Relaxed structures from a DFT study of SiH2I adsorbed on Mo/Si-terminated tetragonal MoSi2(110)

They can include metastable forms and reference structures, such as a clean host or a free molecule. Learned potentials proposed many of the starting structures, and made any amorphous part.

A slab (H2IMo28Si57), relaxed in rev-vdW-DF2 with the first 42 atoms held:
88
Lattice="12.0174 0 0 -6.0044 10.4182 0 0 0 22.5" pbc="T T F"
Si 10.746 0.245 6
Mo 8.155 0.744 6
Si 5.564 1.243 6
Si 3.021 1.733 6
Mo 0.43 2.232 6
Si 9.857 2.732 6
Si 7.314 3.222 6
Mo 4.723 3.721 6
Si 2.132 4.22 6
Si -0.411 4.71 6
Mo -3.002 5.209 6
Si 6.424 5.708 6
Si 3.881 6.198 6
Mo 1.29 6.697 6
Si -1.301 7.197 6
Si -3.844 7.686 6
Mo 5.583 8.186 6
Si 2.992 8.685 6
Si 0.449 9.175 6
Mo -2.142 9.674 6
Si -4.733 10.173 6
Mo 0 0 8.274
Si 9.426 0.499 8.274
Si 6.884 0.989 8.274
Mo 4.293 1.488 8.274
Si 1.702 1.988 8.274
Si -0.841 2.477 8.274
Mo 8.585 2.977 8.274
Si 5.994 3.476 8.274
Si 3.451 3.966 8.274
Mo 0.86 4.465 8.274
Si -1.731 4.964 8.274
Si 7.744 5.454 8.274
Mo 5.153 5.953 8.274
Si 2.562 6.452 8.274
Si 0.019 6.942 8.274
Mo -2.572 7.441 8.274
Si 6.854 7.941 8.274
Si 4.312 8.431 8.274
Mo 1.721 8.93 8.274
Si -0.871 9.429 8.274
Si -3.413 9.919 8.274
Mo 8.153 0.728 10.54
Mo 0.432 2.249 10.534
Mo 4.725 3.721 10.516
Mo 9.014 5.208 10.52
Si 3.898 6.197 10.543
Mo 1.29 6.697 10.509
Si -1.316 7.202 10.544
Mo 5.589 8.186 10.513
Mo -2.147 9.678 10.512
Si 10.745 0.248 10.579
Si 5.565 1.242 10.58
Si 3.02 1.738 10.574
Si 9.856 2.727 10.578
Si 7.315 3.214 10.574
Si 2.136 4.222 10.577
Si -0.416 4.712 10.579
Si 6.432 5.706 10.568
Si -3.848 7.69 10.568
Si 3.005 8.68 10.566
Si 0.435 9.174 10.565
Si -4.735 10.181 10.568
Mo 0.004 0.007 12.725
Mo 4.29 1.491 12.73
Mo 8.58 2.964 12.73
Mo 5.161 5.96 12.713
Si 2.61 6.454 12.739
Si -0.023 6.961 12.739
Mo -2.575 7.451 12.714
Si 1.672 2.001 12.849
Si -0.804 2.476 12.849
Si 5.972 3.479 12.829
Si 3.492 3.962 12.822
Mo 0.871 4.517 12.766
Si -1.775 4.963 12.83
Si 7.776 5.449 12.838
Si 6.827 7.948 12.828
Si 4.348 8.435 12.838
Mo 1.708 8.861 12.754
Si -0.904 9.441 12.834
Si -3.398 9.92 12.82
Si 9.381 0.484 12.875
Si 6.915 0.957 12.873
Si 1.59 8.15 15.162
I 1.05 5.412 15.53
H 2.796 8.075 16.06
H 0.464 8.537 16.083

A slab (H2IMo28Si57), relaxed in rev-vdW-DF2 with the first 42 atoms held:
88
Lattice="12.0174 0 0 -6.0044 10.4182 0 0 0 22.5" pbc="T T F"
Si 10.746 0.245 6
Mo 8.155 0.744 6
Si 5.564 1.243 6
Si 3.021 1.733 6
Mo 0.43 2.232 6
Si 9.857 2.732 6
Si 7.314 3.222 6
Mo 4.723 3.721 6
Si 2.132 4.22 6
Si -0.411 4.71 6
Mo -3.002 5.209 6
Si 6.424 5.708 6
Si 3.881 6.198 6
Mo 1.29 6.697 6
Si -1.301 7.197 6
Si -3.844 7.686 6
Mo 5.583 8.186 6
Si 2.992 8.685 6
Si 0.449 9.175 6
Mo -2.142 9.674 6
Si -4.733 10.173 6
Mo 0 0 8.274
Si 9.426 0.499 8.274
Si 6.884 0.989 8.274
Mo 4.293 1.488 8.274
Si 1.702 1.988 8.274
Si -0.841 2.477 8.274
Mo 8.585 2.977 8.274
Si 5.994 3.476 8.274
Si 3.451 3.966 8.274
Mo 0.86 4.465 8.274
Si -1.731 4.964 8.274
Si 7.744 5.454 8.274
Mo 5.153 5.953 8.274
Si 2.562 6.452 8.274
Si 0.019 6.942 8.274
Mo -2.572 7.441 8.274
Si 6.854 7.941 8.274
Si 4.312 8.431 8.274
Mo 1.721 8.93 8.274
Si -0.871 9.429 8.274
Si -3.413 9.919 8.274
Mo 8.142 0.742 10.512
Mo 0.428 2.223 10.533
Mo 4.723 3.719 10.513
Mo -3 5.212 10.51
Mo 1.292 6.71 10.533
Mo 5.593 8.188 10.518
Mo -2.141 9.673 10.523
Si 10.74 0.246 10.553
Si 5.56 1.243 10.573
Si 3.018 1.732 10.581
Si 9.857 2.735 10.567
Si 7.312 3.225 10.564
Si 2.131 4.215 10.567
Si -0.41 4.714 10.567
Si 6.428 5.706 10.563
Si 3.884 6.195 10.565
Si -1.299 7.198 10.577
Si -3.841 7.688 10.577
Si 2.989 8.689 10.572
Si 0.442 9.179 10.579
Si -4.72 10.169 10.56
Mo 4.287 1.485 12.73
Mo 8.583 2.98 12.717
Mo 0.861 4.464 12.72
Mo 5.16 5.951 12.715
Mo -2.569 7.442 12.731
Si 9.418 0.542 12.767
Si 6.905 1.007 12.826
Si -0.819 2.492 12.843
Si 5.967 3.463 12.821
Si 3.473 3.955 12.818
Si -1.752 4.977 12.817
Si 7.769 5.462 12.811
Si 2.544 6.428 12.819
Si 6.832 7.938 12.845
Si 4.341 8.394 12.788
Mo 1.768 8.942 12.779
Si -0.89 9.431 12.842
Mo 5.96 10.406 12.757
Si 1.65 1.972 12.867
Si 0.061 6.946 12.852
Si -3.409 9.916 12.852
Si 5.343 10.156 15.191
I 2.734 9.136 15.539
H 11.065 0.904 16.102
H 5.916 9.109 16.107

A slab (H2IMo28Si57), relaxed in rev-vdW-DF2 with the first 42 atoms held:
88
Lattice="12.0174 0 0 -6.0044 10.4182 0 0 0 22.5" pbc="T T F"
Si 10.746 0.245 6
Mo 8.155 0.744 6
Si 5.564 1.243 6
Si 3.021 1.733 6
Mo 0.43 2.232 6
Si 9.857 2.732 6
Si 7.314 3.222 6
Mo 4.723 3.721 6
Si 2.132 4.22 6
Si -0.411 4.71 6
Mo -3.002 5.209 6
Si 6.424 5.708 6
Si 3.881 6.198 6
Mo 1.29 6.697 6
Si -1.301 7.197 6
Si -3.844 7.686 6
Mo 5.583 8.186 6
Si 2.992 8.685 6
Si 0.449 9.175 6
Mo -2.142 9.674 6
Si -4.733 10.173 6
Mo 0 0 8.274
Si 9.426 0.499 8.274
Si 6.884 0.989 8.274
Mo 4.293 1.488 8.274
Si 1.702 1.988 8.274
Si -0.841 2.477 8.274
Mo 8.585 2.977 8.274
Si 5.994 3.476 8.274
Si 3.451 3.966 8.274
Mo 0.86 4.465 8.274
Si -1.731 4.964 8.274
Si 7.744 5.454 8.274
Mo 5.153 5.953 8.274
Si 2.562 6.452 8.274
Si 0.019 6.942 8.274
Mo -2.572 7.441 8.274
Si 6.854 7.941 8.274
Si 4.312 8.431 8.274
Mo 1.721 8.93 8.274
Si -0.871 9.429 8.274
Si -3.413 9.919 8.274
Si 10.739 0.257 10.546
Mo 8.153 0.739 10.509
Mo 0.437 2.251 10.499
Mo 4.728 3.72 10.52
Mo 1.294 6.694 10.504
Mo 5.577 8.187 10.537
Mo -2.147 9.665 10.534
Si 5.563 1.232 10.56
Si 3.022 1.74 10.564
Si 9.87 2.718 10.56
Si 7.31 3.198 10.57
Si 2.141 4.224 10.558
Si -0.407 4.72 10.563
Mo 9.015 5.205 10.552
Si 6.421 5.715 10.592
Si 3.886 6.199 10.581
Si -1.295 7.195 10.566
Si -3.865 7.687 10.598
Si 2.994 8.677 10.565
Si 0.438 9.169 10.563
Si -4.732 10.193 10.566
Mo -0.038 0.079 12.699
Mo 4.293 1.488 12.709
Mo 0.881 4.497 12.708
Mo 1.705 8.902 12.701
Si 9.389 0.409 12.792
Si 6.9 0.933 12.8
Si 1.676 2.014 12.819
Si -0.798 2.538 12.79
Mo 8.619 2.903 12.774
Si 5.938 3.427 12.842
Si 3.481 3.982 12.826
Si -1.699 4.98 12.825
Si 7.712 5.193 12.789
Mo 5.193 5.93 12.778
Si 2.557 6.456 12.799
Si 0.023 6.951 12.826
Mo -2.603 7.458 12.806
Si 6.784 8.174 12.845
Si 4.296 8.444 12.876
Si -0.914 9.418 12.861
Si -3.396 9.976 12.852
Si 7.517 6.731 14.429
H -2.66 7.375 14.603
I 8.538 3.126 15.548
H 7.339 6.746 15.907
